Relaxed structures: AlP/GaP on AlAs0.36P0.64(001)

Each layer is strained to the substrate's lattice, and an alloy is one quasirandom cell.

Bulk AlP, strained in its (001) plane (AlP), relaxed in r2SCAN+rVV10:
{"group": "I-4m2", "cell": {"a": 3.915, "c": 5.389}, "sites": [["Al", "2a", 0, 0, 0], ["P", "2d", 0, 0.5, 0.75]]}

Bulk GaP, strained in its (001) plane (GaP), relaxed in r2SCAN+rVV10:
{"group": "I-4m2", "cell": {"a": 3.915, "c": 5.342}, "sites": [["Ga", "2a", 0, 0, 0], ["P", "2d", 0, 0.5, 0.75]]}

A superlattice of the two layers (6 Al, 6 Ga and 12 P atoms), relaxed in r2SCAN:
24
Lattice="3.9145 0 0 0 3.9145 0 0 0 32.1921" pbc="T T T"
Al 0 0 0.685
P 1.957 0 2.029
Al 1.957 1.957 3.374
P 0 1.957 4.72
Al 0 0 6.066
P 1.957 0 7.412
Al 1.957 1.957 8.758
P 0 1.957 10.104
Al 0 0 11.45
P 1.957 0 12.796
Al 1.957 1.957 14.141
P 0 1.957 15.479
Ga 0 0 16.824
P 1.957 0 18.163
Ga 1.957 1.957 19.499
P 0 1.957 20.836
Ga 0 0 22.173
P 1.957 0 23.51
Ga 1.957 1.957 24.846
P 0 1.957 26.183
Ga 0 0 27.52
P 1.957 0 28.856
Ga 1.957 1.957 30.194
P 0 1.957 31.538
